Relaxed structures: Pnma Sr2Sn(001) on R-3 CaSnO3(10-14)

1 cell of Sr2Sn(001) on 1 of CaSnO3(10-14), with [010] along [1-210]; the film is strained by +2.9% and −3.0% in the plane and +0.0% along its normal. The learned potential PET-MAD placed the film on the substrate, for up to three pairs of terminations. DFT then relaxed up to 6 Å on each side of the interface, with the rest of the substrate held and the rest of the film rigid, and the same atoms of each slab alone.

The interface (14 Ca, 42 O, 24 Sn and 20 Sr atoms), relaxed in r2SCAN+rVV10:
100
Lattice="5.5036 0 0 0 8.1387 0 0 0 60.48" pbc="T T F"
O 3.832 0.21 7.696
O 5.064 5.6 8.32
O 0.91 1.284 8.406
Sn 5.427 7.565 8.665
Ca 5.488 3.33 8.776
Ca 2.918 5.326 9.08
Sn 2.73 0.902 9.217
O 3.362 2.914 9.417
O 1.753 7.175 9.548
O 4.33 8.088 10.314
O 1.128 4.163 10.545
O 2.09 1.298 11.221
O 3.705 5.09 11.272
Sn 2.743 3.206 11.487
Ca 2.737 7.132 11.754
Ca 0.01 0.783 12.02
Sn 0.004 4.688 12.197
O 4.544 2.817 12.406
O 0.659 6.604 12.511
O 1.628 3.708 13.157
O 3.876 7.909 13.538
O 4.838 5.008 14.197
O 0.962 0.671 14.259
Sn 0 6.93 14.489
Ca 0 2.704 14.685
Ca 2.752 4.496 14.988
Sn 2.752 0.269 15.184
O 1.79 6.528 15.414
O 3.418 2.191 15.475
O 4.379 7.429 16.135
O 1.124 3.492 16.516
O 2.086 0.591 17.175
O 3.713 4.393 17.236
Sn 2.752 2.513 17.466
Ca 2.752 6.425 17.662
Ca 0 0.079 17.965
Sn 0 3.991 18.162
O 4.542 2.111 18.391
O 0.666 5.913 18.453
O 1.628 3.012 19.112
O 3.876 7.213 19.493
O 4.838 4.312 20.153
O 0.962 8.114 20.214
Sn 0 6.234 20.444
Ca 0 2.008 20.64
Ca 2.752 3.8 20.943
Sn 2.752 7.713 21.139
O 3.418 1.496 21.431
O 1.79 5.833 21.369
O 4.379 6.734 22.09
O 1.124 2.796 22.471
O 2.096 8.047 23.127
O 3.728 3.685 23.175
Sn 2.754 1.831 23.444
Ca 2.727 5.686 23.554
Ca 5.501 7.546 23.857
Sn 0.002 3.291 24.131
O 4.563 1.422 24.345
O 0.669 5.204 24.392
O 1.655 2.388 25.117
O 3.87 6.465 25.311
O 0.947 7.445 26.015
O 4.798 3.64 26.138
Sn 5.48 5.579 26.336
Ca 0.013 1.303 26.603
Sn 2.76 7.045 26.871
Ca 2.764 3.114 27.1
O 3.381 0.785 27.244
O 1.729 5.263 27.385
O 4.428 6.265 27.976
Sr 3.749 0.165 29.586
Sr 0.685 5.434 29.761
Sn 0.903 2.063 29.866
Sr 3.59 3.038 31.752
Sn 3.548 6.248 32.124
Sr 0.864 0.247 32.839
Sr 0.843 4.46 34.182
Sn 3.596 2.29 35.008
Sr 3.597 7.064 35.287
Sr 0.845 1.55 36.795
Sn 0.845 6.321 37.073
Sr 3.596 4.152 37.898
Sr 3.6 0.085 39.218
Sn 0.848 2.254 40.043
Sr 0.847 5.619 40.32
Sr 3.599 2.994 41.834
Sn 3.599 6.363 42.111
Sr 0.848 0.391 42.936
Sr 0.843 4.46 44.256
Sn 3.596 2.29 45.082
Sr 3.597 7.064 45.361
Sr 0.845 1.55 46.869
Sn 0.845 6.321 47.146
Sr 3.596 4.152 47.972
Sr 3.6 0.12 49.261
Sn 0.846 2.193 50.182
Sr 0.845 5.506 50.364
Sr 3.596 3.12 52.049
Sn 3.597 6.43 52.03
Sr 0.846 8.119 52.831

The strained slab of Pnma Sr2Sn(001) alone (10 Sn and 20 Sr atoms), relaxed in r2SCAN+rVV10:
30
Lattice="5.5036 0 0 0 8.1387 0 0 0 38.4" pbc="T T F"
Sr 3.585 0.527 7.431
Sn 0.833 2.181 8.211
Sr 0.834 5.514 8.272
Sr 3.585 3.103 9.923
Sn 3.586 6.446 10.082
Sr 0.834 0.373 11.007
Sr 0.832 4.469 12.302
Sn 3.585 2.299 13.128
Sr 3.585 7.072 13.407
Sr 0.833 1.559 14.915
Sn 0.834 6.329 15.193
Sr 3.584 4.16 16.018
Sr 3.589 0.093 17.338
Sn 0.836 2.263 18.164
Sr 0.836 5.627 18.44
Sr 3.588 3.002 19.954
Sn 3.587 6.372 20.231
Sr 0.837 0.4 21.056
Sr 0.832 4.469 22.376
Sn 3.585 2.299 23.202
Sr 3.585 7.072 23.481
Sr 0.833 1.559 24.989
Sn 0.834 6.329 25.267
Sr 3.584 4.16 26.092
Sr 3.588 0.128 27.381
Sn 0.835 2.201 28.302
Sr 0.834 5.514 28.484
Sr 3.584 3.129 30.17
Sn 3.585 6.439 30.15
Sr 0.835 8.128 30.951
